Relaxed structures from a DFT study of GaEt3 adsorbed on 4H-SiC(0001), with one OH on each top Si atom

They can include metastable forms and reference structures, such as a clean host or a free molecule. Learned potentials proposed many of the starting structures, and made any amorphous part.

A slab (C54GaH39O12Si48), relaxed in r2SCAN+rVV10 with the first 36 atoms held:
154
Lattice="10.6518 0 0 -5.3259 9.2248 0 0 0 32" pbc="T T F"
H 0 0 5
H 5.326 0 5
H 2.663 1.538 5
H 7.989 1.538 5
H 0 3.075 5
H 5.326 3.075 5
H -2.663 4.613 5
H 2.663 4.613 5
H 0 6.15 5
H 5.326 6.15 5
H -2.663 7.688 5
H 2.663 7.688 5
C 0 0 6.098
C 5.326 0 6.098
C 2.663 1.537 6.098
C 7.989 1.537 6.098
C 0 3.075 6.098
C 5.326 3.075 6.098
C -2.663 4.612 6.098
C 2.663 4.612 6.098
C 0 6.15 6.098
C 5.326 6.15 6.098
C -2.663 7.687 6.098
C 2.663 7.687 6.098
Si 3.551 0 6.729
Si 8.877 0 6.729
Si 0.888 1.537 6.729
Si 6.213 1.537 6.729
Si -1.775 3.075 6.729
Si 3.551 3.075 6.729
Si 0.888 4.612 6.729
Si 6.213 4.612 6.729
Si -1.775 6.15 6.729
Si 3.551 6.15 6.729
Si -4.438 7.687 6.729
Si 0.888 7.687 6.729
C 0.888 1.539 8.617
C 6.214 1.538 8.617
C -1.775 3.074 8.617
C 3.551 3.074 8.617
C 0.888 4.613 8.617
C 6.214 4.613 8.617
C -1.775 6.148 8.617
C 3.551 6.149 8.617
C -4.438 7.688 8.617
C 0.888 7.687 8.617
C -1.775 9.223 8.616
C 3.551 9.223 8.617
Si 0 0.001 9.246
Si 5.326 0.001 9.245
Si 2.663 1.536 9.245
Si 7.989 1.536 9.246
Si 0 3.077 9.247
Si 5.327 3.076 9.246
Si -2.662 4.611 9.246
Si 2.664 4.611 9.246
Si 0 6.15 9.247
Si 5.326 6.151 9.246
Si -2.663 7.685 9.246
Si 2.663 7.685 9.246
C 0 0.004 11.128
C 5.327 0.004 11.128
C 2.663 1.532 11.127
C 7.989 1.533 11.13
C 0 3.08 11.132
C 5.327 3.079 11.13
C 2.664 4.608 11.128
C 7.989 4.607 11.13
C 0 6.152 11.131
C 5.327 6.154 11.129
C -2.662 7.682 11.129
C 2.663 7.682 11.129
Si -0.887 1.543 11.764
Si 4.438 1.542 11.762
Si 1.777 3.068 11.763
Si 7.103 3.069 11.765
Si -0.89 4.618 11.77
Si 4.439 4.619 11.763
Si 1.776 6.143 11.765
Si 7.102 6.142 11.764
Si -0.886 7.693 11.763
Si 4.438 7.694 11.763
Si -3.551 9.218 11.763
Si 1.776 9.218 11.764
C -0.882 1.552 13.656
C 4.443 1.552 13.652
C 1.784 3.058 13.652
C 7.108 3.059 13.657
C -0.887 4.628 13.669
C 4.445 4.63 13.655
C 1.781 6.131 13.657
C 7.107 6.132 13.655
C -0.88 7.703 13.652
C 4.443 7.705 13.653
C -3.545 9.208 13.655
C 1.781 9.207 13.656
Si 0.013 0.018 14.267
Si 5.338 0.019 14.265
Si 2.675 1.517 14.266
Si 8.001 1.517 14.264
Si 0.016 3.091 14.26
Si 5.335 3.092 14.257
Si 2.677 4.591 14.267
Si 7.994 4.595 14.278
Si 0.013 6.17 14.267
Si 5.338 6.172 14.263
Si -2.649 7.667 14.256
Si 2.675 7.667 14.265
O 0.125 0.086 15.914
O 5.445 0.092 15.913
O 2.788 1.443 15.913
O 8.102 1.446 15.913
O 0.156 3.148 15.902
O 5.452 3.156 15.902
O 2.787 4.517 15.914
O 8.027 4.508 15.942
O 0.114 6.245 15.916
O 5.44 6.259 15.909
O -2.527 7.584 15.899
O 2.786 7.595 15.913
H 9.982 0.439 16.343
H 4.65 0.457 16.334
H 1.987 1.097 16.337
H 7.309 1.069 16.327
H 4.666 3.511 16.348
H 1.999 4.139 16.336
H 7.23 4.051 16.271
H -0.671 6.642 16.325
H 4.646 6.642 16.317
H -3.322 7.242 16.337
H 1.995 7.227 16.336
H -0.631 3.45 16.375
H 5.072 4.964 18
H -1.06 7.816 18.04
H -1.222 2.216 18.092
H 6.689 2.962 18.144
H -0.057 4.571 18.067
H -3.545 7.303 18.403
Ga -2.488 4.968 18.77
H 0.343 2.236 18.905
C -0.669 2.653 18.928
C 6.624 3.737 18.915
C -0.676 4.185 18.884
C 5.243 4.393 18.914
H 4.431 3.662 19.003
C -1.51 7.779 19.033
C -2.764 6.905 19.06
H -1.72 8.815 19.322
H 5.134 5.094 19.745
H -0.746 7.402 19.717
H -1.151 2.287 19.838
H -0.213 4.59 19.792
H 6.785 3.198 19.859
H -3.218 6.942 20.061

A slab (C54GaH39O12Si48), relaxed in r2SCAN+rVV10 with the first 36 atoms held:
154
Lattice="10.6518 0 0 -5.3259 9.2248 0 0 0 32" pbc="T T F"
H 0 0 5
H 5.326 0 5
H 2.663 1.538 5
H 7.989 1.538 5
H 0 3.075 5
H 5.326 3.075 5
H -2.663 4.613 5
H 2.663 4.613 5
H 0 6.15 5
H 5.326 6.15 5
H -2.663 7.688 5
H 2.663 7.688 5
C 0 0 6.098
C 5.326 0 6.098
C 2.663 1.537 6.098
C 7.989 1.537 6.098
C 0 3.075 6.098
C 5.326 3.075 6.098
C -2.663 4.612 6.098
C 2.663 4.612 6.098
C 0 6.15 6.098
C 5.326 6.15 6.098
C -2.663 7.687 6.098
C 2.663 7.687 6.098
Si 3.551 0 6.729
Si 8.877 0 6.729
Si 0.888 1.537 6.729
Si 6.213 1.537 6.729
Si -1.775 3.075 6.729
Si 3.551 3.075 6.729
Si 0.888 4.612 6.729
Si 6.213 4.612 6.729
Si -1.775 6.15 6.729
Si 3.551 6.15 6.729
Si -4.438 7.687 6.729
Si 0.888 7.687 6.729
C 3.551 0.001 8.617
C 8.877 0.001 8.617
C 0.888 1.537 8.617
C 6.214 1.536 8.617
C -1.775 3.076 8.617
C 3.551 3.076 8.617
C 0.888 4.611 8.617
C 6.214 4.611 8.617
C -1.775 6.151 8.617
C 3.551 6.151 8.617
C -4.438 7.686 8.617
C 0.888 7.685 8.617
Si 2.663 1.539 9.246
Si 7.989 1.539 9.246
Si 0 3.074 9.247
Si 5.326 3.073 9.246
Si -2.662 4.614 9.246
Si 2.664 4.614 9.246
Si 0 6.147 9.247
Si 5.327 6.148 9.247
Si -2.663 7.689 9.246
Si 2.663 7.689 9.245
Si -5.325 9.223 9.245
Si 0 9.223 9.246
C 2.663 1.542 11.13
C 7.989 1.542 11.129
C 0 3.072 11.131
C 5.327 3.07 11.129
C -2.662 4.617 11.13
C 2.664 4.616 11.129
C 0 6.144 11.132
C 5.327 6.145 11.13
C -2.662 7.691 11.13
C 2.664 7.691 11.127
C 0 9.22 11.128
C 5.327 9.22 11.127
Si 1.776 0.006 11.764
Si 7.101 0.005 11.762
Si 4.439 1.531 11.764
Si 9.766 1.53 11.761
Si 1.776 3.082 11.766
Si 7.101 3.082 11.765
Si -0.889 4.606 11.769
Si 4.439 4.605 11.764
Si -3.549 6.155 11.766
Si 1.777 6.156 11.764
Si -0.887 7.681 11.764
Si 4.439 7.681 11.763
C 9.772 1.519 13.649
C 1.781 0.017 13.655
C 7.106 0.015 13.652
C 4.443 1.52 13.655
C 1.781 3.093 13.658
C 7.107 3.092 13.657
C -0.885 4.595 13.666
C 4.444 4.594 13.654
C -3.543 6.165 13.66
C 1.783 6.166 13.654
C -0.881 7.671 13.655
C 4.443 7.671 13.654
Si 2.675 1.557 14.266
Si 8.003 1.554 14.253
Si 0.011 3.052 14.264
Si 5.337 3.054 14.266
Si -2.654 4.629 14.278
Si 2.677 4.633 14.268
Si 0.015 6.132 14.263
Si 5.337 6.131 14.259
Si -2.649 7.708 14.264
Si 2.675 7.707 14.266
Si -5.314 9.205 14.264
Si 0.013 9.206 14.265
O 2.782 1.63 15.915
O 8.127 1.624 15.896
O 0.101 2.967 15.913
O 5.438 2.978 15.914
O -2.6 4.713 15.941
O 2.792 4.709 15.915
O 0.145 6.068 15.907
O 5.448 6.063 15.905
O -2.543 7.79 15.913
O 2.785 7.779 15.913
O -5.205 9.134 15.913
O 0.126 9.137 15.913
H 7.326 1.94 16.341
H 1.986 1.991 16.335
H -0.68 2.551 16.313
H 4.635 2.625 16.328
H 2.011 5.092 16.345
H 7.245 5.133 16.291
H 4.654 5.712 16.336
H 1.988 8.135 16.336
H -3.334 8.177 16.321
H -0.673 8.789 16.338
H 4.657 8.76 16.334
H -0.64 5.735 16.366
H 0.725 4.233 17.948
H 5.92 4.536 18.052
H -3.707 6.905 18.125
H 6.599 1.612 18.218
H 9.205 1.827 18.195
H -0.887 6.248 18.329
Ga -2.327 4.174 18.814
C 0.597 4.748 18.903
C 6.496 4.919 18.902
C 8.565 2.218 18.992
C -0.786 5.395 19.011
H 1.409 5.476 19.003
C 6.437 6.446 18.976
H 5.41 6.827 18.983
H 7.423 0.347 19.122
C 7.257 1.428 19.072
H 0.74 3.996 19.683
H 6.019 4.474 19.784
H 9.147 2.073 19.912
H -3.724 6.819 19.877
H 6.682 1.707 19.959
H -0.914 5.84 20.007

A slab (C54GaH39O12Si48), relaxed in r2SCAN+rVV10 with the first 36 atoms held:
154
Lattice="10.6518 0 0 -5.3259 9.2248 0 0 0 32" pbc="T T F"
H 0 0 5
H 5.326 0 5
H 2.663 1.538 5
H 7.989 1.538 5
H 0 3.075 5
H 5.326 3.075 5
H -2.663 4.613 5
H 2.663 4.613 5
H 0 6.15 5
H 5.326 6.15 5
H -2.663 7.688 5
H 2.663 7.688 5
C 0 0 6.098
C 5.326 0 6.098
C 2.663 1.537 6.098
C 7.989 1.537 6.098
C 0 3.075 6.098
C 5.326 3.075 6.098
C -2.663 4.612 6.098
C 2.663 4.612 6.098
C 0 6.15 6.098
C 5.326 6.15 6.098
C -2.663 7.687 6.098
C 2.663 7.687 6.098
Si 3.551 0 6.729
Si 8.877 0 6.729
Si 0.888 1.537 6.729
Si 6.213 1.537 6.729
Si -1.775 3.075 6.729
Si 3.551 3.075 6.729
Si 0.888 4.612 6.729
Si 6.213 4.612 6.729
Si -1.775 6.15 6.729
Si 3.551 6.15 6.729
Si -4.438 7.687 6.729
Si 0.888 7.687 6.729
C 3.551 0.001 8.617
C 8.876 0.001 8.617
C 0.887 1.536 8.617
C 6.213 1.536 8.617
C -1.775 3.076 8.617
C 3.551 3.076 8.617
C 0.888 4.611 8.617
C 6.214 4.611 8.617
C -1.775 6.151 8.617
C 3.551 6.151 8.617
C -4.438 7.686 8.617
C 0.887 7.685 8.617
Si 2.663 1.539 9.245
Si 7.989 1.539 9.246
Si 0 3.073 9.247
Si 5.326 3.073 9.246
Si -2.663 4.614 9.246
Si 2.663 4.614 9.246
Si 0 6.147 9.247
Si 5.326 6.148 9.246
Si -2.663 7.689 9.246
Si 2.663 7.688 9.246
Si 0 9.222 9.246
Si 5.326 9.223 9.246
C 2.663 1.542 11.127
C 7.989 1.541 11.129
C 0 3.071 11.131
C 5.326 3.07 11.129
C -2.663 4.617 11.129
C 2.663 4.617 11.128
C -0.001 6.144 11.132
C 5.326 6.145 11.129
C -2.663 7.691 11.13
C 2.662 7.691 11.13
C 0 9.219 11.129
C 5.326 9.22 11.128
Si 1.775 0.007 11.763
Si 7.101 0.006 11.765
Si 4.438 1.529 11.763
Si 9.764 1.53 11.763
Si 1.777 3.081 11.763
Si 7.102 3.081 11.763
Si -0.89 4.605 11.768
Si 4.438 4.606 11.763
Si -3.55 6.155 11.764
Si 1.775 6.155 11.766
Si -0.887 7.68 11.765
Si 4.438 7.681 11.764
C 1.779 0.018 13.653
C 7.106 0.017 13.657
C 4.442 1.518 13.654
C 9.769 1.519 13.654
C 1.783 3.092 13.653
C 7.106 3.091 13.654
C -0.887 4.593 13.666
C 4.444 4.596 13.654
C -3.544 6.165 13.657
C 1.78 6.166 13.658
C -0.882 7.669 13.657
C 4.442 7.671 13.655
Si 2.675 1.557 14.266
Si 8.001 1.557 14.263
Si 0.015 3.051 14.261
Si 5.336 3.053 14.259
Si -2.657 4.628 14.273
Si 2.676 4.631 14.266
Si 0.012 6.129 14.267
Si 5.336 6.131 14.26
Si -2.652 7.71 14.261
Si 2.674 7.707 14.268
Si -5.314 9.205 14.265
Si 0.012 9.205 14.269
O 2.781 1.629 15.913
O 8.105 1.645 15.91
O 0.139 2.973 15.904
O 5.448 2.977 15.902
O -2.611 4.723 15.937
O 2.792 4.705 15.913
O 0.122 6.049 15.916
O 5.447 6.064 15.91
O -2.547 7.785 15.907
O 2.783 7.783 15.915
O -5.207 9.134 15.913
O 0.122 9.131 15.916
H 1.985 1.996 16.33
H 7.305 2.007 16.323
H -0.628 2.577 16.345
H 4.653 2.631 16.337
H 1.996 5.057 16.341
H 7.258 5.201 16.267
H -0.676 5.695 16.338
H 4.649 5.711 16.333
H 1.986 8.143 16.335
H -3.33 8.171 16.329
H -0.676 8.785 16.344
H 4.654 8.764 16.335
H 9.493 1.577 18.101
H 4.949 4.274 18.112
H -3.594 6.508 18.09
H -1.058 6.936 18.12
H -0.173 3.991 18.169
H 6.52 2.242 18.265
Ga 8.026 4.257 18.833
C -2.954 6.206 18.927
H 0.36 1.681 18.988
C -0.677 2.03 18.972
C 6.488 3.029 19.025
C -0.784 3.557 18.966
C 5.122 3.718 19.036
C -1.696 7.073 18.996
H 4.295 3.008 19.146
H -1.929 8.142 19.055
H 9.477 1.604 19.847
H -3.573 6.366 19.819
H -0.367 3.968 19.895
H 5.043 4.434 19.857
H -1.089 6.826 19.87
H 6.652 2.5 19.973

A slab (C54GaH39O12Si48), relaxed in r2SCAN+rVV10 with the first 36 atoms held:
154
Lattice="10.6518 0 0 -5.3259 9.2248 0 0 0 32" pbc="T T F"
H 0 0 5
H 5.326 0 5
H 2.663 1.538 5
H 7.989 1.538 5
H 0 3.075 5
H 5.326 3.075 5
H -2.663 4.613 5
H 2.663 4.613 5
H 0 6.15 5
H 5.326 6.15 5
H -2.663 7.688 5
H 2.663 7.688 5
C 0 0 6.098
C 5.326 0 6.098
C 2.663 1.537 6.098
C 7.989 1.537 6.098
C 0 3.075 6.098
C 5.326 3.075 6.098
C -2.663 4.612 6.098
C 2.663 4.612 6.098
C 0 6.15 6.098
C 5.326 6.15 6.098
C -2.663 7.687 6.098
C 2.663 7.687 6.098
Si 3.551 0 6.729
Si 8.877 0 6.729
Si 0.888 1.537 6.729
Si 6.213 1.537 6.729
Si -1.775 3.075 6.729
Si 3.551 3.075 6.729
Si 0.888 4.612 6.729
Si 6.213 4.612 6.729
Si -1.775 6.15 6.729
Si 3.551 6.15 6.729
Si -4.438 7.687 6.729
Si 0.888 7.687 6.729
C 3.551 0.001 8.617
C 8.877 0.001 8.617
C 0.888 1.536 8.617
C 6.214 1.536 8.616
C -1.775 3.076 8.617
C 3.551 3.076 8.617
C 0.888 4.611 8.617
C 6.214 4.611 8.617
C -1.775 6.151 8.617
C 3.551 6.151 8.617
C -4.438 7.686 8.617
C 0.888 7.686 8.617
Si 2.663 1.539 9.246
Si 7.989 1.539 9.246
Si 0 3.074 9.247
Si 5.327 3.073 9.246
Si -2.662 4.614 9.246
Si 2.664 4.614 9.246
Si 0 6.148 9.247
Si 5.327 6.149 9.246
Si -2.662 7.689 9.247
Si 2.663 7.689 9.246
Si -5.325 9.223 9.246
Si 0.001 9.223 9.246
C 2.663 1.542 11.128
C 7.99 1.542 11.129
C 0 3.071 11.132
C 5.327 3.07 11.129
C -2.662 4.617 11.13
C 2.664 4.617 11.128
C 0 6.144 11.131
C 5.327 6.146 11.13
C -2.662 7.692 11.13
C 2.664 7.692 11.13
C 0.001 9.22 11.128
C 5.327 9.22 11.129
Si 1.776 0.007 11.764
Si 7.102 0.007 11.765
Si 4.438 1.53 11.762
Si 9.765 1.53 11.764
Si 1.777 3.082 11.764
Si 7.102 3.082 11.764
Si -0.889 4.606 11.768
Si 4.439 4.606 11.762
Si -3.549 6.156 11.766
Si 1.776 6.156 11.765
Si -0.886 7.681 11.764
Si 4.439 7.681 11.765
C 1.78 0.018 13.656
C 7.108 0.018 13.657
C 4.442 1.518 13.652
C 9.771 1.519 13.654
C 1.783 3.093 13.655
C 7.107 3.092 13.655
C -0.885 4.596 13.665
C 4.445 4.595 13.651
C -3.543 6.167 13.659
C 1.782 6.167 13.656
C -0.88 7.671 13.654
C 4.444 7.67 13.658
Si 2.675 1.558 14.267
Si 8.003 1.558 14.264
Si 0.014 3.053 14.261
Si 5.336 3.052 14.259
Si -2.654 4.63 14.274
Si 2.678 4.633 14.264
Si 0.014 6.133 14.265
Si 5.338 6.129 14.261
Si -2.648 7.711 14.262
Si 2.676 7.708 14.268
Si -5.313 9.205 14.269
Si 0.013 9.206 14.266
O 2.785 1.632 15.915
O 8.11 1.65 15.912
O 0.124 2.978 15.905
O 5.438 2.969 15.903
O -2.601 4.717 15.938
O 2.8 4.711 15.911
O 5.447 6.044 15.91
O 0.135 6.068 15.913
O -2.526 7.785 15.907
O 2.782 7.784 15.916
O -5.207 9.131 15.916
O 0.123 9.137 15.913
H 1.994 2.001 16.337
H 7.306 2.007 16.322
H -0.659 2.601 16.334
H 4.65 2.591 16.323
H 2.016 5.087 16.339
H 7.242 5.141 16.278
H 4.652 5.673 16.327
H 1.982 8.139 16.334
H -0.677 8.791 16.338
H 4.648 8.77 16.336
H -0.671 5.761 16.355
H -3.312 8.139 16.35
H 0.767 4.343 17.986
H 5.973 3.925 18.086
H -1.463 6.66 18.091
H 6.613 6.829 18.072
H 6.957 1.541 18.31
H -0.763 2.314 18.398
Ga -2.291 4.343 18.846
C -2.09 6.311 18.918
C -3.416 7.073 18.936
H -3.274 8.16 18.941
C 6.538 3.594 18.963
C 0.638 3.889 18.969
H 5.417 1.714 19.141
C 6.451 2.074 19.12
C -0.711 3.177 19.072
H 1.484 3.212 19.128
H 0.721 4.69 19.708
H 6.056 4.089 19.816
H -1.51 6.534 19.823
H 6.646 6.825 19.822
H 6.927 1.742 20.046
H -0.833 2.74 20.073
